Relaxed structures: Zr3Ag on amorphous HfO2

The learned potential PET-MAD made the oxide and the electrode by melting and quenching. DFT then relaxed the atoms toward forces of 0.1 eV/Å.

A periodic stack of oxide and electrode (Ag14Hf42O84Zr42), relaxed in r2SCAN:
182
Lattice="10.5 0 0 0 10.5 0 0 0 26.0456" pbc="T T T"
Hf 3.595 5.541 0.199
Hf 4.913 10.453 0.359
O 8.405 2.756 0.598
O 0.771 1.931 0.9
O 6.476 9.019 0.874
Hf 6.486 6.907 1.04
O 10.369 7.623 1.235
O 8.434 0.343 1.517
O 3.018 4.041 1.583
O 0.229 4.513 1.574
O 5.157 5.496 1.588
O 2.778 6.598 1.792
O 4.057 9.288 1.814
Hf 9.905 9.478 2.006
O 5.609 0.946 2.085
O 8.139 6.371 2.247
Hf 1.545 3.074 2.465
O 1.34 9.72 2.515
Hf 10.11 6.112 2.58
Hf 8.501 1.889 2.908
O 6.057 7.534 2.959
Hf 2.792 8.26 3
Hf 6.323 9.539 2.951
Hf 3.857 5.197 3.175
O 8.404 8.789 3.207
O 2.646 1.536 3.291
O 10.232 2.842 3.561
O 9.872 0.362 3.683
Hf 4.628 1.604 3.669
O 0.834 7.233 3.737
O 4.954 3.617 3.785
O 7.372 0.59 4.009
O 7.641 3.22 4.133
O 2.219 4.257 4.076
O 4.693 10.133 4.236
O 3.761 6.878 4.285
Hf 7.601 7.008 4.288
Hf 1.308 0.297 4.412
O 9.21 5.565 4.359
O 2.235 9.111 4.873
O 6.732 8.828 5.095
O 6.176 5.886 5.228
Hf 9.446 3.772 5.265
Hf 8.613 9.951 5.284
O 9.152 7.964 5.484
O 5.375 1.746 5.59
Hf 6.122 3.841 5.562
Hf 0.694 7.89 5.725
O 1.754 1.797 5.764
O 0.151 9.962 5.997
O 9.277 1.733 6.14
Hf 2.273 3.732 6.166
Hf 5.445 10.15 6.162
O 0.439 4.38 6.4
O 4.234 4.442 6.363
O 2.167 6.462 6.363
Hf 4.223 6.623 6.358
O 7.972 4.041 6.607
O 4.245 8.597 6.78
O 7.345 10.417 6.946
Zr 0.444 1.328 7.467
Zr 7.678 1.961 7.578
Zr 1.255 6.047 8.294
Zr 7.86 4.917 8.515
Ag 0.786 9.17 8.493
Zr 4.919 4.078 8.561
Ag 4.635 1.204 8.748
Ag 9.092 7.554 8.731
Zr 3.709 8.884 8.826
Ag 2.244 3.163 8.941
Ag 6.071 7.005 9.05
Zr 6.9 9.819 9.134
Ag 9.906 3.039 9.544
Zr 9.319 0.359 10.175
Zr 3.53 6.19 10.296
Zr 6.998 2.6 10.488
Zr 1.657 0.813 10.623
Zr 1.109 7.803 10.855
Ag 9.243 5.326 10.989
Ag 4.455 0.063 11.257
Zr 1.306 4.302 11.369
Zr 6.014 5.126 11.418
Zr 4.046 2.967 11.492
Zr 8.497 7.958 11.514
Zr 5.601 7.986 11.971
Zr 7.347 0.147 12.255
Zr 9.555 2.666 12.719
Zr 10.495 9.869 13.06
Zr 2.889 8.798 13.194
Zr 2.216 1.677 13.3
Zr 3.39 5.574 13.376
Zr 0.266 6.725 13.502
Zr 7.884 5.601 13.707
Zr 5.01 0.392 14.109
Zr 5.925 3.444 14.091
Zr 8.044 8.483 14.702
Zr 7.872 1.128 14.775
Zr 1.099 4.242 14.864
Zr 5.139 7.641 15.039
Zr 0.306 1.491 15.295
Ag 3.394 2.493 15.756
Zr 2.214 7.161 15.83
Zr 8.695 3.542 16.124
Zr 3.012 10.037 16.105
Zr 10.484 9.115 16.27
Ag 9.561 6.35 16.356
Zr 6.598 5.534 16.538
Ag 3.855 4.991 16.665
Ag 6.071 9.877 16.66
Zr 5.955 2.141 17.007
Zr 8.763 0.69 17.515
Ag 1.176 2.692 17.623
Zr 4.489 7.611 18.191
Zr 7.841 8.22 18.217
Zr 1.212 5.541 18.321
Ag 1.588 8.307 18.546
O 5.13 1.862 18.986
Hf 3.756 3.336 19.038
O 5.878 8.767 19.426
O 8.128 10.136 19.396
Hf 6.186 0.297 19.755
O 10.435 4.923 19.887
O 7.61 6.834 19.872
O 2.505 4.739 20.043
O 4.715 6.629 20.055
Hf 9.908 10.402 20.329
Hf 0.961 3.172 20.356
O 9.924 1.924 20.645
O 2.696 2.131 20.61
O 4.981 4.04 20.771
O 1.369 10.141 20.812
Hf 8.958 5.749 20.896
Hf 6.158 7.606 21.148
O 9.713 8.408 21.084
O 6.936 1.462 21.319
O 4.782 0.049 21.361
Hf 3.725 5.565 21.449
O 8.214 3.984 21.499
Hf 1.231 8.192 21.572
Hf 2.923 0.484 21.797
O 6.936 9.309 21.942
Hf 6.336 3.275 21.962
O 1.999 6.427 22.121
O 9.37 0.211 22.344
O 0.576 3.437 22.412
O 7.691 6.877 22.445
O 2.833 9.013 22.527
O 9.992 5.922 22.609
O 4.75 7.05 22.627
Hf 9.36 2.268 22.669
Hf 8.762 8.763 22.984
Hf 6.209 0.355 23.124
O 4.925 2.08 23.119
O 3.19 4.336 23.062
O 0.312 8.52 23.413
O 6.579 4.514 23.547
Hf 1.213 5.095 23.484
O 2.201 1.178 23.576
O 7.523 2.031 23.676
Hf 8.396 5.778 24.088
Hf 3.733 8.075 24.127
O 9.045 3.835 24.244
Hf 3.449 2.752 24.344
O 7.716 9.969 24.278
O 4.881 9.75 24.379
O 10.123 1.615 24.643
O 8.856 7.641 24.749
O 2.311 6.573 24.83
O 1.705 3.702 25.049
O 10.435 5.667 25.126
Hf 6.746 3.452 25.261
Hf 0.438 7.777 25.315
O 2.152 9.128 25.33
Hf 1.416 0.541 25.409
O 4.731 3.847 25.483
Hf 8.423 0.76 25.605
O 6.326 1.307 25.636
O 4.837 7.043 25.59
O 7.356 5.379 25.845
O 3.32 1.215 25.904
Hf 10.274 3.535 25.862
O 10.194 9.863 25.975

A periodic stack of oxide and electrode (Ag14Hf42O84Zr42), relaxed in r2SCAN:
182
Lattice="10.5 0 0 0 10.5 0 0 0 25.4446" pbc="T T T"
Hf 7.244 0.387 0.001
Hf 4.974 3.352 0.13
O 6.164 9.253 0.141
O 4.136 1.356 0.239
O 8.868 8.271 0.179
O 6.707 2.235 0.564
Hf 2.099 7.498 0.822
O 0.645 5.871 0.958
O 3.364 9.176 1.024
O 8.709 0.283 1.369
O 9.18 3.368 1.494
O 6.572 7.094 1.585
O 5.765 4.428 1.699
O 1.944 0.861 1.833
Hf 10.378 1.67 1.751
O 3.727 6.675 1.819
Hf 5.075 8.46 1.806
O 3.61 3.313 1.855
O 0.949 8.766 1.948
Hf 9.423 8.786 2.112
Hf 4.04 1.332 2.292
Hf 7.248 3.203 2.425
O 8.991 6.835 2.431
O 5.583 10.374 2.369
Hf 9.947 5.016 2.577
Hf 4.027 4.956 2.976
O 10.294 0.375 3.295
O 5.698 2.136 3.339
O 0.464 3.168 3.321
O 8.027 4.785 3.376
Hf 7.099 6.695 3.556
O 7.976 9.089 3.563
Hf 1.556 9.908 3.64
O 8.215 1.939 3.775
O 2.221 5.571 3.775
O 5.442 8.098 3.845
Hf 6.849 0.375 3.988
O 3.192 0.637 3.977
O 0.089 8.223 4.056
O 5.574 5.376 4.204
O 10.392 5.481 4.537
O 2.691 8.417 4.59
O 3.558 3.66 4.884
Hf 1.447 3.921 5.032
Hf 9.857 1.567 5.124
Hf 1.357 6.955 5.098
O 8.082 7.009 5.24
O 5.417 0.108 5.315
Hf 9.173 8.784 5.453
O 0.44 10.184 5.517
O 8.273 0.163 5.617
O 1.532 1.967 5.614
Hf 4.426 8.795 5.687
Hf 3.802 1.576 5.76
O 9.868 3.501 6.044
Hf 5.181 4.699 6.173
Hf 9.101 5.488 6.315
O 4.472 6.758 6.316
O 1.672 5.403 6.449
O 10.291 7.314 6.484
O 3.153 10.313 6.479
O 5.35 2.662 6.561
O 7.172 4.879 6.632
Zr 1.25 0.311 7.355
Ag 7.102 7.972 7.514
Zr 8.328 0.129 7.793
Zr 9.575 2.848 8.106
Zr 4.471 6.99 8.416
Zr 6.127 2.12 8.475
Zr 1.846 5.69 8.506
Zr 10.097 8.056 8.522
Ag 5.269 9.78 8.713
Zr 7.102 5.135 8.848
Ag 1.75 2.822 8.926
Ag 4.182 4.107 9.057
Ag 2.314 8.922 9.217
Zr 9.761 5.449 10.002
Zr 10.03 0.255 10.059
Zr 3.428 1.171 10.294
Zr 7.317 7.986 10.316
Zr 8.226 2.854 10.678
Zr 6.865 0.287 10.989
Ag 5.104 5.957 10.982
Ag 2.146 6.931 11.148
Zr 0.517 2.657 11.498
Zr 5.609 3.093 11.62
Zr 4.454 8.975 11.608
Zr 9.819 8.024 11.87
Zr 2.839 4.324 11.961
Zr 1.713 9.741 12.069
Zr 7.662 5.816 12.543
Ag 0.116 5.276 12.848
Zr 9.311 0.352 12.949
Zr 2.93 1.726 13.435
Zr 6.834 8.64 13.503
Ag 5.833 0.938 13.643
Zr 8.098 3.17 13.728
Zr 4.549 6.517 13.689
Zr 1.79 7.324 14.213
Zr 0.201 2.909 14.665
Zr 3.888 9.556 14.731
Zr 5.46 3.679 14.805
Zr 9.171 8.335 14.998
Zr 0.882 10.229 15
Zr 2.582 4.612 15.296
Zr 8.009 0.695 15.601
Ag 9.823 5.533 15.556
Zr 6.988 6.323 15.659
Ag 6.242 9.073 16.606
Zr 1.952 1.969 16.655
Zr 4.022 7.037 16.716
Ag 0.928 7.52 16.85
Zr 8.236 3.2 16.892
Zr 5.164 1.479 17.096
Ag 5.58 4.495 17.474
Zr 2.628 9.67 17.565
Ag 10.103 10.186 17.598
Zr 0.756 4.84 18.082
Zr 8.605 7.91 18.264
O 1.498 2.801 18.704
Hf 7.702 0.679 18.911
O 4.704 2.292 18.931
O 8.502 2.623 18.945
O 4.139 7.505 18.916
O 9.874 6.442 19.106
Hf 5.382 9.047 19.321
Hf 8.302 4.873 19.442
O 3.724 10.149 19.353
O 7.301 6.69 19.519
Hf 2.918 1.488 19.575
O 4.965 4.861 19.633
O 7.455 9.187 19.584
O 1.864 5.582 19.826
Hf 10.337 2.236 19.924
O 1.195 0.552 20.099
O 10.177 4.257 20.088
Hf 3.655 6.12 20.332
O 6.456 1.284 20.564
Hf 10.421 9.635 20.61
Hf 5.296 3.207 20.725
O 7.259 3.9 20.878
O 1.185 8.042 21.03
O 9.15 0.901 21.104
Hf 0.235 6.149 21.085
O 3.531 2.228 21.334
Hf 7.372 7.515 21.37
O 5.702 8.768 21.452
O 8.747 5.844 21.651
O 9.013 8.644 21.707
O 0.746 2.52 21.751
O 3.889 4.619 21.872
O 3.593 7.22 22.142
Hf 7.411 1.413 22.3
O 6.17 6.079 22.303
O 1.255 5.108 22.495
Hf 2.387 3.311 22.716
O 0.477 10.009 22.721
O 6.077 2.941 22.781
Hf 7.492 4.521 22.884
Hf 1.984 8.241 22.993
O 8.703 2.833 23.083
O 0.096 7.192 23.228
Hf 10.444 1.66 23.437
Hf 4.365 5.79 23.514
O 7.458 8.142 23.511
Hf 5.334 9.064 23.452
O 6.21 0.355 23.553
O 3.417 9.586 23.637
O 2.143 1.558 23.714
Hf 9.504 8.875 23.732
O 8.686 0.34 23.909
O 0.548 3.497 24.294
O 3.541 4.083 24.369
Hf 0.274 5.418 24.392
O 8.682 5.558 24.442
O 2.442 6.648 24.425
O 6.107 4.934 24.564
O 5.17 7.333 24.572
O 1.219 8.897 24.863
Hf 7.179 6.895 25.114
Hf 2.332 0.248 25.21
O 0.34 1.003 25.368

A periodic stack of oxide and electrode (Ag14Hf42O84Zr42), relaxed in r2SCAN:
182
Lattice="10.5 0 0 0 10.5 0 0 0 25.3879" pbc="T T T"
Hf 4.599 4.011 0.12
Hf 2.694 7.02 0.118
O 5.532 0.317 0.228
Hf 0.494 4.175 0.385
Hf 1.873 10.19 0.59
Hf 6.177 8.948 0.665
O 8.996 5.193 0.842
O 6.362 4.995 1.085
O 7.394 1.896 1.168
O 9.721 2.812 1.327
Hf 9.161 0.677 1.373
O 1.046 6.188 1.371
Hf 9.7 7.181 1.447
O 7.368 7.312 1.389
O 3.916 5.876 1.531
O 2.46 8.558 1.624
O 4.503 2.809 1.728
O 3.417 0.463 1.843
O 1.895 3.774 1.967
O 9.589 9.096 1.96
Hf 7.97 3.723 2.051
Hf 5.638 1.113 2.211
O 0.908 0.818 2.318
O 5.042 8.297 2.279
O 7.037 9.98 2.32
Hf 5.677 6.392 2.626
Hf 2.671 2.135 2.827
Hf 2.424 5.646 3.047
Hf 3.443 9.144 3.353
O 8.978 0.644 3.464
O 6.764 2.343 3.548
O 9.152 4.229 3.616
O 6.661 4.817 3.576
O 9.381 6.966 3.557
Hf 8.233 8.957 3.701
O 2.026 7.5 3.815
O 4.883 0.194 3.882
O 4.21 5.902 4.097
O 6.944 7.398 4.075
Hf 0.403 0.456 4.309
O 3.915 2.838 4.33
O 2.266 10.383 4.379
O 1.355 2.425 4.484
O 1.148 5.144 4.469
Hf 7.996 5.784 4.818
O 10.147 9.087 4.812
Hf 7.874 1.512 5.05
Hf 5.697 3.697 5.23
Hf 0.603 7.161 5.206
O 4.341 8.483 5.175
O 7.25 10.041 5.236
Hf 10.278 3.726 5.273
O 9.805 1.693 5.628
O 7.892 3.605 5.716
Hf 5.177 10.268 5.868
O 6.192 5.659 6.006
O 9.748 5.698 6.003
O 6.092 1.754 6.084
Hf 2.764 2.71 6.095
Hf 4.224 6.674 6.148
O 3.942 4.388 6.346
O 2.221 6.856 6.481
O 3.611 0.936 6.585
O 1.057 3.605 6.869
Ag 9.341 8.944 7.173
Zr 6.756 5.445 8.023
Ag 1.479 9.794 8.009
Zr 9.524 6.158 8.123
Zr 6.633 2.208 8.181
Ag 9.418 1.058 8.287
Ag 4.308 8.935 8.373
Zr 4.351 4.039 8.452
Zr 1.806 6.84 8.586
Zr 3.649 1.225 8.746
Zr 1.043 3.455 8.899
Zr 6.981 8.559 8.955
Ag 8.723 3.869 9.729
Zr 4.551 6.57 9.889
Zr 9.967 8.813 9.923
Ag 1.03 0.945 10.193
Ag 5.82 0.236 10.523
Ag 2.998 4.185 10.938
Zr 7.596 6.485 10.907
Zr 2.511 8.917 10.855
Zr 8.607 1.358 11.034
Zr 5.901 3.148 11.009
Zr 0.035 6 11.178
Zr 3.4 1.095 12.092
Zr 5.133 8.429 12.187
Zr 0.757 2.946 12.309
Zr 8.071 9.052 12.306
Ag 5.335 5.439 12.588
Zr 2.526 6.432 12.642
Zr 8.497 4.125 12.834
Zr 0.341 10.236 12.821
Zr 6.377 1.106 13.351
Zr 3.757 3.359 13.79
Zr 10.344 7.521 14.035
Zr 7.41 6.615 14.112
Zr 2.893 9.161 14.173
Zr 9.256 2.124 14.626
Zr 0.844 4.376 14.943
Zr 1.736 1.514 14.968
Ag 5.714 8.873 14.97
Zr 6.177 3.852 15.249
Zr 3.856 6.317 15.179
Zr 8.421 9.889 15.232
Zr 4.694 1.034 15.8
Zr 8.722 4.813 16.406
Zr 0.935 9.627 16.638
Zr 3.494 3.845 16.903
Zr 1.188 6.561 16.887
Ag 8.947 7.718 16.872
Zr 6.226 6.594 17.096
Zr 7.249 2.05 17.412
Zr 0.037 2.507 17.466
Zr 3.752 8.353 17.465
Ag 6.397 9.529 17.663
Ag 3.214 0.923 17.993
Ag 8.937 0.068 18.241
O 8.837 3.628 18.218
O 0.815 10.152 18.656
O 1.049 6.273 18.999
O 3.591 4.286 19.061
O 6.524 6.159 19.178
O 1.012 2.65 19.4
O 6.504 2.311 19.496
Hf 7.564 4.393 19.619
O 3.398 7.988 19.56
Hf 0.922 8.256 19.67
Hf 1.632 4.58 19.814
Hf 4.499 6.19 19.831
O 9.468 8.485 19.771
Hf 4.583 2.739 20.062
Hf 7.686 7.759 20.161
Hf 0.611 0.892 20.343
Hf 4.684 9.47 20.416
O 8.689 5.823 20.483
O 6.683 9.79 20.483
O 5.635 4.48 20.831
O 4.196 0.91 20.889
O 1.666 9.696 20.968
Hf 7.566 1.149 21.101
O 2.912 5.694 21.08
O 5.53 7.477 21.183
O 7.976 3.309 21.306
O 9.524 1.098 21.504
O 0.584 4.584 21.549
O 3.325 3.287 21.767
O 0.715 7.396 21.763
O 1.502 1.565 22.045
O 8.388 7.715 22.108
Hf 9.765 6.026 22.29
O 6.045 1.998 22.429
O 3.924 9.197 22.387
Hf 6.59 3.994 22.654
Hf 3.413 1.466 22.79
Hf 1.778 8.793 22.842
Hf 2.199 4.878 22.881
O 7.427 10.474 22.854
O 10.402 9.739 23.1
Hf 4.921 7.539 23.196
O 8.164 5.173 23.329
O 2.923 6.929 23.362
Hf 0.041 1.361 23.516
Hf 8.63 9.015 23.617
O 5.522 5.591 23.758
O 0.48 5.49 23.946
O 8.752 2.047 24.005
O 2.392 0.174 24.053
O 6.703 7.948 24.217
O 3.956 2.57 24.305
O 1.027 2.963 24.322
Hf 6.951 1.335 24.392
O 6.4 3.35 24.583
O 2.832 4.931 24.884
O 9.139 7.393 24.85
O 1.382 8.435 24.853
Hf 7.43 6.063 24.978
O 4.408 8.095 25.121
O 8.005 10.095 25.312
O 0.087 0.458 25.368

A periodic stack of oxide and electrode (Ag14Hf42O84Zr42), relaxed in r2SCAN:
182
Lattice="10.5 0 0 0 10.5 0 0 0 25.6666" pbc="T T T"
O 9.572 0.384 0.046
O 9.084 8.261 0.114
Hf 5.594 4.476 0.248
O 4.811 0.516 0.417
Hf 3.351 7.216 0.355
Hf 3.279 1.996 0.703
Hf 7.435 7.116 0.748
O 1.335 1.324 0.935
O 7.261 10.186 1.116
O 9.024 2.879 1.235
O 9.188 5.971 1.22
O 1.558 6.692 1.358
O 4.053 5.537 1.467
O 5.566 7.718 1.546
O 0.656 9.361 1.524
Hf 7.19 1.812 1.629
O 3.208 8.931 1.567
O 5.228 2.88 1.714
O 6.802 5.338 1.796
Hf 9.206 9.546 2.033
Hf 5.107 9.736 1.999
O 0.501 4.256 2.439
O 2.809 3.333 2.532
Hf 8.986 4.436 2.575
Hf 2.289 5.368 2.648
O 3.432 0.807 2.687
O 8.078 7.957 2.705
O 8.785 0.754 2.947
Hf 1.869 9.951 3.025
O 6.002 0.869 3.112
O 7.488 3.066 3.176
Hf 5.463 6.051 3.208
Hf 4.499 2.49 3.633
O 3.626 6.584 3.779
O 4.944 9.325 3.945
O 10.33 9.298 3.86
O 0.966 1.055 4.073
Hf 1.204 3.044 4.121
O 5.435 4.325 4.221
O 8.136 5.357 4.405
O 9.689 3.379 4.49
O 1.635 5.075 4.532
O 2.347 8.782 4.633
O 6.119 7.138 4.744
Hf 8.117 7.529 4.681
O 10.074 6.904 4.836
Hf 9.569 0.502 4.857
O 7.945 9.533 5.049
Hf 6.223 0.088 5.116
O 3.095 3.003 5.066
Hf 7.232 3.459 5.102
O 5.591 2.049 5.348
Hf 4.172 8.005 5.401
O 7.951 1.514 5.739
Hf 0.789 8.209 5.834
Hf 10.025 5.096 5.882
O 0.922 3.553 6.337
Hf 2.813 4.682 6.313
O 5.246 9.406 6.351
O 0.001 9.965 6.401
O 1.284 6.226 6.635
O 4.15 6.234 6.591
O 8.287 4.011 6.832
Ag 4.919 2.779 7.723
Ag 8.903 7.666 7.798
Zr 8.081 1.916 7.905
Ag 2.686 8.819 8.099
Zr 0.597 3.04 8.301
Zr 0.044 0.008 8.453
Ag 5.497 9.685 8.521
Zr 8.669 4.989 8.731
Zr 1.131 6.219 8.704
Zr 4.384 6.589 8.666
Zr 2.902 1.063 9.175
Zr 3.229 3.97 9.783
Ag 6.934 7.118 9.802
Ag 6.216 4.315 9.932
Zr 8.019 9.91 10.027
Zr 5.755 1.462 10.229
Ag 9.859 7.573 10.464
Zr 1.852 9.18 10.794
Zr 8.6 2.404 10.908
Ag 0.427 4.664 10.983
Zr 0.85 1.83 11.192
Zr 4.943 9.04 11.364
Zr 2.846 6.591 11.562
Ag 8.373 5.057 12.005
Zr 5.474 6 12.31
Zr 3.362 0.978 12.403
Ag 5.951 3.108 12.55
Zr 7.7 7.903 12.509
Zr 10.034 9.963 12.511
Zr 2.973 3.912 12.846
Zr 7.078 0.227 12.895
Zr 0.212 6.991 13.197
Zr 2.4 8.98 13.908
Zr 0.166 4.203 14.079
Zr 8.3 2.584 14.341
Zr 0.777 1.231 14.567
Zr 7.753 5.868 14.738
Zr 5.282 1.273 14.803
Zr 3.104 6.219 14.81
Zr 5.53 8.349 14.783
Zr 8.687 8.897 14.953
Ag 5.41 4.347 15.088
Zr 2.766 3.135 15.645
Ag 10.248 5.978 16.379
Zr 2.991 0.292 16.481
Zr 7.954 0.854 16.601
Zr 0.818 8.611 16.582
Zr 10.368 2.981 16.907
Zr 7.939 4.4 17.408
Ag 2.321 5.426 17.416
Zr 5.313 2.508 17.488
Zr 5.688 6.099 17.506
Zr 3.559 8.19 17.546
Zr 8.386 7.862 17.711
Zr 5.935 9.872 17.75
O 9.3 1.571 18.259
Ag 2.166 2.275 18.419
O 10.466 8.764 18.612
Hf 0.081 0.24 19.093
O 7.918 3.822 19.476
Hf 7.611 1.817 19.561
O 5.6 2.241 19.576
O 5.699 5.817 19.684
O 3.489 8.056 19.738
O 1.725 5.726 19.831
Hf 0.148 7.003 19.762
O 8.424 7.657 19.924
O 6.165 9.84 19.947
Hf 3.792 6.083 20.21
O 8.816 0.12 20.315
O 3.494 4.054 20.385
O 3.292 0.781 20.506
Hf 7.67 5.653 20.478
Hf 1.444 3.898 20.728
O 9.737 5.543 20.84
Hf 4.259 9.565 20.799
O 0.714 0.552 21.017
Hf 4.445 2.465 21.19
Hf 7.504 8.981 21.245
O 0.766 7.929 21.314
O 10.329 3.037 21.611
O 7.568 1.786 21.693
O 6.992 7.034 21.938
Hf 9.566 1.137 22.119
O 3.8 6.603 22.177
O 2.551 2.753 22.293
O 2.811 9.233 22.322
Hf 2.251 0.679 22.448
O 7.861 4.513 22.412
O 1.484 5.078 22.434
O 5.621 9.037 22.368
O 4.455 0.873 22.573
O 5.315 3.533 22.622
O 8.632 9.77 22.787
Hf 9.799 4.74 22.863
Hf 1.798 7.373 22.892
Hf 7.042 2.805 23.379
O 10.235 6.681 23.481
Hf 5.631 7.067 23.503
O 0.511 0.701 23.6
O 9.116 2.453 23.797
Hf 2.952 4.301 23.863
O 6.682 0.743 24.122
Hf 4.857 10.218 24.146
O 4.152 8.262 24.496
O 2.857 0.436 24.566
O 4.483 5.641 24.551
O 2.105 6.031 24.674
O 1.356 8.324 24.717
O 6.639 8.475 24.736
Hf 8.043 9.897 24.726
O 10.161 4.573 24.887
O 6.846 5.938 24.888
O 4.232 3.184 25.047
O 1.82 3.21 25.105
O 6.922 3.043 25.435
Hf 1.067 10.203 25.354
Hf 10.357 2.587 25.462
Hf 0.091 6.553 25.485

A periodic stack of oxide and electrode (Ag14Hf42O84Zr42), relaxed in r2SCAN:
182
Lattice="10.5 0 0 0 10.5 0 0 0 25.6538" pbc="T T T"
Hf 6.343 4.017 0.163
Hf 7.505 7.104 0.165
Hf 4.721 0.033 0.287
Hf 1.304 1.389 0.354
Hf 2.487 4.462 0.526
Hf 10.481 8.64 0.537
O 8.055 5.214 0.636
Hf 8.03 1.194 0.739
O 5.94 1.975 0.719
O 9.97 2.05 1.097
O 1.411 10.03 1.133
O 9.193 10.075 1.323
O 0.233 4.792 1.391
O 9.133 7.507 1.606
O 2.17 2.662 1.693
O 1.226 7.564 1.765
O 4.108 9.173 1.81
O 6.678 10.291 1.809
O 5.76 4.475 2.084
O 6.719 7.357 2.093
O 7.761 2.594 2.349
O 2.777 5.356 2.267
O 4.217 1.114 2.59
Hf 9.683 3.331 2.686
Hf 8.205 8.93 2.692
Hf 2.361 8.953 2.801
Hf 5.705 2.559 2.865
Hf 1.115 5.875 3.064
Hf 6.803 5.763 3.311
Hf 5.309 10.03 3.416
O 8.775 4.977 3.534
O 1.669 0.171 3.648
Hf 2.442 2.151 3.602
O 0.957 3.714 3.76
O 9.519 1.803 4.108
O 4.081 3.143 4.083
O 9.58 9.207 4.136
O 1.815 7.513 4.202
O 6.875 9.195 4.232
O 6.261 1.216 4.328
O 5.128 6.13 4.543
O 3.992 8.938 4.456
O 6.617 3.788 4.587
O 7.673 6.932 4.784
Hf 0.121 0.273 5.082
O 0.46 5.672 5.197
Hf 7.851 2.144 5.27
O 1.472 1.903 5.462
Hf 4.826 4.362 5.557
Hf 8.947 5.654 5.658
Hf 4.652 7.606 5.929
Hf 7.985 8.741 5.926
O 8.664 0.237 6.015
O 9.232 3.648 6
O 2.853 4.482 6.075
Hf 0.971 3.76 6.178
Hf 1.143 7.441 6.206
O 0.991 9.479 6.35
O 9.568 7.493 6.441
O 6.042 8.727 6.7
O 3.001 7.383 6.993
O 7.449 2.164 7.242
Ag 2.856 1.637 7.527
Ag 6.591 5.589 7.746
Zr 8.579 0.477 8.196
Zr 8.714 3.772 8.2
Zr 3.679 4.565 8.204
Zr 5.649 2.001 8.309
Zr 0.989 9.852 8.497
Zr 9.274 7.23 8.567
Ag 0.776 5.12 8.782
Zr 6.604 8.9 8.814
Zr 2.378 7.578 9.17
Zr 0.394 2.111 9.367
Ag 3.911 10.009 9.377
Ag 5.051 6.686 9.69
Zr 3.364 2.122 10.237
Ag 8.213 2.159 10.502
Zr 5.841 4.076 10.522
Zr 9.002 9.491 10.774
Ag 0.318 7.199 11.12
Zr 2.861 5.103 11.24
Zr 5.967 0.656 11.272
Zr 7.656 6.834 11.263
Zr 9.942 4.503 11.421
Zr 4.384 8.211 11.827
Zr 1.731 9.95 11.879
Ag 1.409 2.497 12.152
Zr 9.43 1.037 12.956
Zr 4.305 2.759 12.997
Zr 7.426 3.321 12.989
Zr 5.506 5.765 13.079
Zr 7.014 9.09 13.359
Zr 1.922 6.794 13.53
Zr 10.148 8.758 13.65
Ag 4.062 10.255 13.823
Zr 8.992 5.858 14.067
Zr 0.885 4.178 14.437
Zr 1.33 1.173 14.727
Zr 6.139 1.467 15.093
Ag 4.495 7.378 15.155
Zr 3.733 4.337 15.426
Zr 6.644 4.414 15.607
Zr 9.202 2.75 15.673
Ag 7.374 7.438 15.714
Zr 2.226 8.902 15.683
Zr 8.587 10.284 15.725
Ag 5.695 9.57 16.404
Ag 3.591 1.068 16.451
Ag 10.031 7.904 16.467
Zr 1.784 6.214 17.186
Zr 1.676 3.235 17.347
Zr 8.982 5.345 17.413
Zr 0.386 0.299 17.55
Zr 5.498 6.334 17.632
Zr 7.487 1.411 17.891
Zr 4.936 3.262 17.881
Zr 3.657 9.297 18.451
O 7.482 6.432 18.625
Hf 7.66 8.537 18.577
O 0.786 6.643 19.008
O 3.104 2.978 19.239
O 5.519 8.094 19.191
O 6.406 2.584 19.497
O 9.118 4.644 19.5
O 5.061 4.925 19.459
O 7.393 10.454 19.607
O 3.939 0.435 19.725
O 0.195 0.169 19.768
Hf 0.943 8.518 19.754
O 9.234 8.52 19.801
Hf 2.072 1.27 19.919
Hf 7.154 4.702 19.907
Hf 0.504 4.907 20.11
O 3.014 8.152 20.15
Hf 5.684 0.933 20.595
O 0.959 2.981 20.854
Hf 3.847 4.053 20.86
O 2.374 5.345 20.911
Hf 9.019 10.266 21.004
O 6.612 6.33 21.071
Hf 4.832 7.675 21.109
O 5.393 9.57 21.606
O 4.67 2.35 21.731
O 7.433 3.944 21.791
O 0.264 6.203 21.821
O 0.505 8.955 21.82
O 2.153 0.777 21.987
O 7.203 0.842 21.998
O 9.64 1.319 22.17
O 4.471 5.498 22.31
O 8.351 8.918 22.391
Hf 0.853 2.336 22.818
O 3.058 7.669 22.771
O 2.662 3.615 22.932
Hf 6.507 5.498 22.892
Hf 2.102 5.801 22.92
Hf 8.059 2.366 23.137
Hf 9.771 7.522 23.124
O 5.782 7.639 23.05
Hf 1.946 9.621 23.198
O 9.752 3.538 23.281
Hf 6.662 9.693 23.357
Hf 4.29 2.471 23.832
O 6.094 3.486 23.795
O 8.28 6.056 23.763
O 5.28 0.654 23.986
O 0.88 0.681 24.164
O 0.406 5.926 24.288
O 0.726 8.455 24.297
O 7.869 0.582 24.471
Hf 4.336 7.499 24.486
O 3.436 9.288 24.717
O 2.961 6.035 24.868
O 8.828 8.259 24.882
O 1.105 3.316 24.992
O 5.86 5.98 25.039
Hf 9.766 4.53 25.099
O 8.14 3.022 25.158
O 5.971 8.813 25.238
O 3.268 1.348 25.285
O 4.21 3.773 25.481
